Relaxed structures from a DFT study of SiH2(NHtBu)2 adsorbed on bare Co(0001)

They can include metastable forms and reference structures, such as a clean host or a free molecule. Learned potentials proposed many of the starting structures, and made any amorphous part.

A slab (C8Co112H22N2Si, net moment 185 μB), relaxed in rev-vdW-DF2 with the first 56 atoms held:
145
Lattice="13.0856 0 0 -6.5428 11.3324 0 0 0 30.117" pbc="T T F"
Co 3.738 0.539 5.019
Co 10.282 0.539 5.019
Co -0.468 1.349 5.019
Co 6.076 1.349 5.019
Co 1.869 2.158 5.019
Co 8.413 2.158 5.019
Co 4.206 2.969 5.019
Co 10.749 2.969 5.019
Co 0 3.778 5.019
Co 6.542 3.778 5.019
Co 2.337 4.587 5.019
Co 8.879 4.587 5.019
Co -1.869 5.396 5.019
Co 4.673 5.396 5.019
Co 0.468 6.206 5.019
Co 7.01 6.206 5.019
Co -3.739 7.015 5.019
Co 2.804 7.015 5.019
Co -1.402 7.824 5.019
Co 5.141 7.824 5.019
Co 0.935 8.634 5.019
Co 7.477 8.634 5.019
Co -3.272 9.444 5.019
Co 3.272 9.444 5.019
Co -0.935 10.253 5.019
Co 5.608 10.253 5.019
Co -5.141 11.063 5.019
Co 1.402 11.063 5.019
Co 5.141 0.27 7.028
Co 11.683 0.27 7.028
Co 0.935 1.079 7.028
Co 7.477 1.079 7.028
Co 3.272 1.888 7.028
Co 9.814 1.888 7.028
Co -0.935 2.698 7.028
Co 5.608 2.698 7.028
Co 1.402 3.508 7.028
Co 7.945 3.508 7.028
Co 3.738 4.317 7.028
Co 10.282 4.317 7.028
Co -0.468 5.127 7.028
Co 6.076 5.127 7.028
Co 1.869 5.936 7.028
Co 8.413 5.936 7.028
Co -2.337 6.745 7.028
Co 4.206 6.745 7.028
Co 0 7.555 7.028
Co 6.542 7.555 7.028
Co -4.206 8.364 7.028
Co 2.337 8.364 7.028
Co -1.869 9.174 7.028
Co 4.673 9.174 7.028
Co 0.468 9.984 7.028
Co 7.01 9.984 7.028
Co -3.739 10.793 7.028
Co 2.804 10.793 7.028
Co 3.744 0.541 9.072
Co 10.286 0.539 9.073
Co 6.08 1.349 9.073
Co -0.464 1.352 9.077
Co 1.876 2.16 9.069
Co 8.416 2.157 9.069
Co 4.212 2.969 9.072
Co 10.758 2.972 9.069
Co -0.001 3.78 9.063
Co 6.549 3.777 9.075
Co 2.344 4.589 9.068
Co 8.886 4.589 9.063
Co -1.87 5.404 9.124
Co 4.679 5.398 9.073
Co 0.471 6.207 9.056
Co 7.015 6.209 9.068
Co -3.716 7.012 9.092
Co 2.811 7.016 9.073
Co -1.407 7.808 9.096
Co 5.143 7.826 9.073
Co 0.938 8.638 9.071
Co 7.483 8.634 9.07
Co -3.267 9.444 9.068
Co 3.275 9.443 9.074
Co -0.928 10.252 9.069
Co 5.612 10.255 9.074
Co -5.138 11.064 9.072
Co 1.407 11.062 9.074
Co 5.146 0.273 11.02
Co 11.687 0.268 11.018
Co 0.942 1.077 11.013
Co 7.478 1.076 11.017
Co 3.281 1.887 11.017
Co 9.811 1.857 11.006
Co -0.921 2.697 11.014
Co 5.605 2.695 11.02
Co 1.422 3.5 11.002
Co 7.926 3.495 11.011
Co 3.743 4.319 11.013
Co 6.066 5.126 11.014
Co 1.895 5.938 11.025
Co 8.382 5.939 10.997
Co 4.212 6.748 11.017
Co 0.028 7.571 11.011
Co 6.539 7.564 11.01
Co -4.214 8.387 11.006
Co 2.351 8.372 11.018
Co -1.856 9.192 10.999
Co 4.68 9.177 11.021
Co 0.471 9.984 11.018
Co 7.008 9.991 11.016
Co -3.733 10.803 11.008
Co 2.806 10.787 11.022
Co 10.229 4.263 11.057
Co -0.415 5.114 11.071
Co -2.361 6.779 11.164
H 0.456 6.145 12.035
H 9.783 4.194 12.566
Si -1.701 4.811 12.887
N -2.14 6.505 13.349
H -4.037 8.548 13.272
H 8.21 6.164 13.374
H 0.91 2.476 13.545
H -1.29 7.072 13.461
H 11.112 2.862 14.102
H 1.039 4.93 14.068
H -2.557 9.03 14.144
N -1.436 3.728 14.218
C -3.461 8.404 14.208
C 8.702 6.084 14.363
C -3.115 6.93 14.419
H -0.103 1.387 14.524
C 0.535 2.285 14.565
H 8.903 5.022 14.567
H -4.086 8.776 15.034
C -0.254 3.496 15.084
C 0.651 4.73 15.079
H 7.983 6.449 15.111
H 1.398 2.067 15.213
H 0.122 5.624 15.439
H 1.515 4.561 15.738
C -2.447 6.767 15.792
H -1.527 7.371 15.856
H -2.196 5.715 15.972
H 11.661 2.331 16.509
C -0.746 3.198 16.51
H -3.128 7.106 16.587
H -1.288 4.056 16.932
H 0.103 2.966 17.169

A slab (C8Co112H22N2Si, net moment 187.4 μB), relaxed in vdW-DF2 with the first 56 atoms held:
145
Lattice="13.4975 0 0 -6.7487 11.6892 0 0 0 31.065" pbc="T T F"
Co 3.856 0.556 5.177
Co 10.606 0.556 5.177
Co -0.483 1.392 5.177
Co 6.267 1.392 5.177
Co 1.928 2.226 5.177
Co 8.678 2.226 5.177
Co 4.339 3.062 5.177
Co 11.087 3.062 5.177
Co 0 3.897 5.177
Co 6.748 3.897 5.177
Co 2.411 4.731 5.177
Co 9.159 4.731 5.177
Co -1.928 5.566 5.177
Co 4.82 5.566 5.177
Co 0.482 6.402 5.177
Co 7.231 6.402 5.177
Co -3.856 7.236 5.177
Co 2.892 7.236 5.177
Co -1.447 8.071 5.177
Co 5.303 8.071 5.177
Co 0.964 8.906 5.177
Co 7.712 8.906 5.177
Co -3.375 9.741 5.177
Co 3.375 9.741 5.177
Co -0.964 10.576 5.177
Co 5.784 10.576 5.177
Co -5.303 11.411 5.177
Co 1.447 11.411 5.177
Co 5.303 0.279 7.249
Co 12.051 0.279 7.249
Co 0.964 1.113 7.249
Co 7.712 1.113 7.249
Co 3.375 1.948 7.249
Co 10.123 1.948 7.249
Co -0.964 2.783 7.249
Co 5.784 2.783 7.249
Co 1.447 3.618 7.249
Co 8.195 3.618 7.249
Co 3.856 4.453 7.249
Co 10.606 4.453 7.249
Co -0.483 5.288 7.249
Co 6.267 5.288 7.249
Co 1.928 6.123 7.249
Co 8.677 6.123 7.249
Co -2.411 6.957 7.249
Co 4.339 6.957 7.249
Co 0 7.793 7.249
Co 6.748 7.793 7.249
Co -4.339 8.628 7.249
Co 2.411 8.628 7.249
Co -1.928 9.462 7.249
Co 4.82 9.462 7.249
Co 0.483 10.298 7.249
Co 7.231 10.298 7.249
Co -3.856 11.133 7.249
Co 2.892 11.133 7.249
Co 3.865 0.558 9.359
Co 10.614 0.555 9.357
Co -0.476 1.392 9.357
Co 6.274 1.391 9.361
Co 1.937 2.227 9.351
Co 8.682 2.223 9.356
Co 4.347 3.063 9.36
Co 11.094 3.073 9.367
Co -0.001 3.908 9.357
Co 6.757 3.898 9.358
Co 2.421 4.736 9.357
Co 9.181 4.729 9.368
Co 4.828 5.568 9.361
Co 0.482 6.396 9.351
Co 7.238 6.403 9.35
Co -3.827 7.231 9.379
Co 2.899 7.235 9.361
Co -1.448 8.051 9.388
Co 5.306 8.071 9.361
Co 0.968 8.907 9.359
Co 7.718 8.904 9.354
Co -3.366 9.742 9.352
Co 3.38 9.739 9.361
Co -0.954 10.575 9.354
Co 5.792 10.576 9.362
Co -5.297 11.41 9.358
Co 1.454 11.409 9.362
Co -1.924 5.568 9.453
Co 0.975 1.106 11.35
Co 10.118 1.909 11.343
Co -0.939 2.771 11.337
Co 1.471 3.604 11.336
Co 8.17 3.601 11.345
Co 8.641 6.129 11.328
Co -4.35 8.655 11.338
Co -1.912 9.486 11.338
Co 5.311 0.283 11.363
Co 12.057 0.274 11.359
Co 7.714 1.108 11.361
Co 3.387 1.945 11.358
Co 5.781 2.779 11.363
Co 3.863 4.455 11.356
Co 6.258 5.287 11.357
Co 1.96 6.12 11.374
Co 4.345 6.959 11.36
Co 0.033 7.814 11.359
Co 6.747 7.801 11.354
Co 2.433 8.64 11.357
Co 4.83 9.464 11.363
Co 0.487 10.297 11.36
Co 7.23 10.303 11.361
Co -3.848 11.141 11.353
Co 2.897 11.126 11.364
Co 10.559 4.392 11.455
Co -0.435 5.268 11.482
Co -2.447 7.01 11.513
H 0.502 6.373 12.371
H 10.3 4.369 13.098
Si -1.719 4.986 13.382
N -2.171 6.672 13.867
H -1.341 7.261 13.938
H -4.03 8.748 13.864
H 1.074 2.718 14.015
H 8.574 6.345 13.977
H 11.619 3.037 14.647
H 1.115 5.205 14.561
N -1.348 3.905 14.71
H -2.561 9.199 14.741
C -3.468 8.589 14.789
C 9.079 6.253 14.943
H 0.092 1.6 14.969
C 0.702 2.507 15.02
C -3.129 7.095 14.985
H 9.276 5.195 15.131
C -0.126 3.7 15.562
C 0.749 4.973 15.564
H -4.08 8.949 15.62
H 1.561 2.305 15.666
H 8.389 6.609 15.712
H 0.202 5.837 15.945
H 1.619 4.816 16.205
C -2.436 6.916 16.36
H -1.508 7.494 16.407
H -2.206 5.868 16.543
H -1.24 2.489 17.003
C -0.595 3.372 17.003
H -3.093 7.271 17.158
H -1.155 4.202 17.434
H 0.264 3.163 17.646
